Relaxed surfaces of Hf3SiO8 (I-42m)

Miller indices refer to the conventional cell with roughly a = 5.0 Å, c = 10.4 Å. A slab's termination, or an adsorbate's site, needn't be the most stable one. Unless it was free, the lattice is the bulk crystal's, which may come from another functional.

A (211) slab (15 Hf, 40 O and 5 Si atoms), relaxed in r2SCAN with the first 24 atoms held:
60
Lattice="6.2643 0 0 0.4343 9.3674 0 0 0 26.6037" pbc="T T F"
O 1.946 7.429 11.24
Si 0.434 8.068 11.496
O 5.716 2.751 11.694
O 4.099 8.867 11.817
Hf 5.51 4.729 12.036
O 3.772 5.753 11.996
O 6.201 0.241 12.115
O 1.653 4.155 12.162
Hf 4.321 1.39 12.576
O 2.188 1.543 12.638
O 5.974 7.09 12.628
Hf 3.566 7.418 13.115
O 3.89 3.44 13.399
Si 2.378 4.079 13.655
O 1.829 8.13 13.853
O 6.042 4.879 13.976
Hf 1.189 0.74 14.195
O 5.716 1.764 14.154
O 3.596 0.166 14.321
O 2.315 5.62 14.274
Hf 0.434 6.768 14.735
O 1.653 3.101 14.786
O 4.566 6.922 14.796
Hf 5.51 3.429 15.274
O 6.262 6.982 7.789
O 4.712 3.673 8.074
O 4.453 9.185 8.203
Hf 6.337 8.89 8.429
Hf 5.232 5.535 8.748
O 3.541 6.539 9.242
O 5.801 1.691 9.304
Si 4.506 2.711 9.44
O 1.392 0.119 9.484
O 1.693 3.548 9.618
Hf 3.559 8.58 9.879
O 5.787 8.104 10.141
O 3.467 1.673 10.279
O 4.216 4.139 10.317
O 6.448 5.518 10.337
Hf 2.331 5.223 10.52
Hf 1.198 1.981 10.689
O 6.15 8.81 15.812
Si 4.128 0.042 15.926
O 3.853 4.144 16.131
O 1.713 0.86 16.209
O 1.811 7.199 16.169
Hf 3.513 6.213 16.361
O 4.273 1.618 16.455
O 5.869 5.727 16.548
O 0.271 2.948 16.893
Hf 2.382 2.865 16.893
O 3.88 8.33 16.978
Hf 1.227 8.768 17.441
O 1.99 4.956 17.502
Si 0.499 5.55 17.966
Hf 5.274 2.531 18.403
O 0.712 7.085 18.506
O 6.224 0.805 18.603
O 3.313 2.603 18.613
O 5.957 4.44 18.877

A (105) slab (18 Hf, 48 O and 6 Si atoms), relaxed in r2SCAN with the first 27 atoms held:
72
Lattice="4.9343 0 0 -2.4672 13.3881 0 0 0 26.6962" pbc="T T F"
O 1.53 5.811 11.335
O 1 3.282 11.526
Hf 2.467 7.579 11.59
O 1.467 11.446 11.836
O 3.404 4.084 12.064
O 0.937 8.801 12.076
Hf 0 13.137 12.07
O 3.935 1.44 12.303
Hf 0 5.306 12.549
O -1.467 9.603 12.613
O -0.937 7.074 12.804
Si 2.467 10.863 13.028
O 1.53 1.265 13.253
O -1.467 12.124 13.444
Hf 2.467 3.033 13.508
O 1.467 6.899 13.754
O 0.937 4.255 13.993
Hf 0 8.59 13.987
O 0.937 12.926 13.981
O 1.467 10.281 14.221
Hf 0 0.759 14.466
O 3.467 5.057 14.531
O 3.997 2.527 14.722
Si 2.467 6.317 14.946
O -0.937 10.106 15.17
O 3.467 7.577 15.361
Hf 0 11.874 15.425
O 3.735 1.804 7.352
O -0.914 7.393 8.011
Hf -0.235 3.343 8.108
O -1.345 13.232 8.101
O 3.297 4.595 8.3
Hf 2.779 8.902 8.538
O -1.031 10.467 8.576
Hf 2.511 1.069 8.729
O 0.821 5.253 8.794
O 1.513 2.787 8.944
Si -0.026 6.612 9.151
O 1.51 10.474 9.219
O 1.145 7.789 9.543
Hf -2.199 12.133 9.479
O 3.97 2.585 9.922
O 1.056 13.254 9.976
Hf 2.401 4.409 10.081
O -1.405 8.692 10.306
O -1.046 6.116 10.382
Hf 0.15 10 10.603
O 1.071 0.775 10.695
O -0.912 11.661 10.923
Si 0.045 2.008 11.144
O 1.403 2.189 15.663
O -1.595 12.973 15.849
O 0.96 8.298 15.91
Hf -0.067 3.982 16.003
O 1.52 5.726 16.184
Hf 2.567 9.339 16.451
O 3.489 0.526 16.599
O 1.503 11.239 16.742
Si 2.372 1.777 16.949
O -0.902 5.623 17.19
O 3.306 3.085 17.263
Hf 0.137 7.392 17.538
O 0.874 3.712 17.73
O -0.841 11.411 17.737
Hf -2.297 12.977 17.761
O -1.502 8.4 17.881
Hf 2.279 4.99 17.98
O 1.438 1.056 18.102
Si 0.655 10.923 18.218
O 0.969 9.369 18.311
O 1.3 6.429 18.835
O 1.423 12.043 19.098

A (215) slab (21 Hf, 56 O and 7 Si atoms), relaxed in r2SCAN with the first 31 atoms held:
84
Lattice="9.3775 0 0 -2.8865 8.9222 0 0 0 25.2196" pbc="T T F"
O 7.791 1.448 10.712
Hf 0.794 0.787 10.907
O 0.62 2.796 10.887
O 3.746 2.923 11.108
O 2.542 5.819 11.098
O 6.051 4.337 11.244
Si 0 6.822 11.285
O -0.042 5.194 11.613
O -1.536 7.387 11.571
Hf 2.092 3.936 11.664
Hf 4.185 1.049 12.042
O 5.356 6.828 12.047
O 1.01 7.746 12.226
O 6.103 0.172 12.401
Hf 3.391 7.084 12.421
O 9.229 0.299 12.622
O 8.025 3.195 12.612
O 2.156 1.713 12.758
Si 5.483 4.198 12.799
O 5.441 2.57 13.127
O 3.947 4.762 13.085
Hf 7.575 1.311 13.178
O 1.462 4.204 13.561
Hf 6.781 7.347 13.556
O 6.493 5.122 13.74
Hf -0.504 4.46 13.935
O -0.678 6.47 13.915
O 4.13 0.57 14.126
O 2.448 6.596 14.136
Si 1.588 1.573 14.313
O 4.753 8.011 14.272
O 6.705 6.834 7.341
O 1.118 5.787 7.511
O -0.678 8.285 7.67
Hf -2.8 8.721 7.755
O 3.884 2.107 7.955
Hf -0.726 6.23 8.058
O 2.327 8.074 8.092
O 7.62 0.496 8.219
Hf 3.727 0.289 8.637
O 0.971 1.583 8.632
O -0.351 3.93 8.707
Hf 2.46 6.29 8.922
O 6.526 3.154 9.039
O 4.439 5.387 9.01
Si 0.945 3.111 9.084
Hf 4.632 3.318 9.288
O 2.242 4.005 9.301
O 7.523 5.628 9.615
Si 6.86 0.478 9.676
O 0.491 6.963 9.711
O 6.576 8.27 9.651
O 5.295 1.006 10.032
Hf 5.786 6.438 10.145
O 3.959 7.789 10.138
O 2.752 0.585 10.477
Hf 7.829 3.676 10.452
O 0.066 2.188 14.689
O -1.476 8.898 14.723
Hf 0.833 7.624 14.758
O 6.984 1.641 15.065
Hf 2.89 4.808 15.169
O 2.522 2.419 15.364
O 4.729 3.716 15.391
O 6.714 6.77 15.588
Hf 5.022 1.637 15.754
O -1.324 4.232 15.758
O 0.826 5.485 15.838
Si 4.223 7.858 15.828
O 2.727 8.476 16.029
Hf 6.094 4.859 16.135
O 4.307 6.21 16.116
Hf 8.289 1.996 16.601
O 0.101 8.045 16.552
Hf -1.774 8.045 16.809
O 5.261 8.764 16.757
Si -0.288 4.961 16.919
O 2.756 4.354 17.13
O 6.551 2.917 17.157
O 0.824 1.073 17.423
Hf 2.294 2.526 17.405
O 4.015 1.68 17.466
O 0.147 3.544 17.605
O -1.332 5.979 17.633

A (101) slab (9 Hf, 24 O and 3 Si atoms), relaxed in r2SCAN with the first 12 atoms held:
36
Lattice="4.9343 0 0 -2.4672 5.758 0 0 0 27.5506" pbc="T T F"
O 1.53 5.563 11.958
Hf 2.467 3.644 12.086
O 1.53 1.725 12.213
O 3.935 2.227 13.038
Hf 2.467 0.236 13.2
O -1.53 4.759 13.652
O 1 3.803 13.786
Si 0 2.587 14.315
O 1 1.37 14.845
O 3.404 0.414 14.978
Hf 2.467 4.937 15.43
O -1 2.947 15.592
O 3.518 1.41 7.235
O 1.632 3.882 7.454
Hf 2.206 5.702 7.894
Hf 2.539 2.511 8.547
O -1.088 4.315 8.65
O 0.937 1.227 9.024
O 3.508 0.005 9.483
Si -0.077 4.603 9.911
O 0.925 3.416 10.437
O 3.378 2.5 10.462
Hf 0.024 1.321 10.937
O -1.046 5.088 11.144
Hf 2.484 1.576 16.539
O 1.482 3.492 16.525
O -0.983 5.457 16.693
O 3.897 0.204 17.677
Hf 0.086 4.157 17.851
O 3.521 2.781 17.957
O 1.292 1.521 18.521
Si -0.013 0.548 18.994
O -1.713 4.896 19.424
Hf 2.613 2.87 19.642
O 0.85 3.805 19.625
O 3.977 1.315 20.09
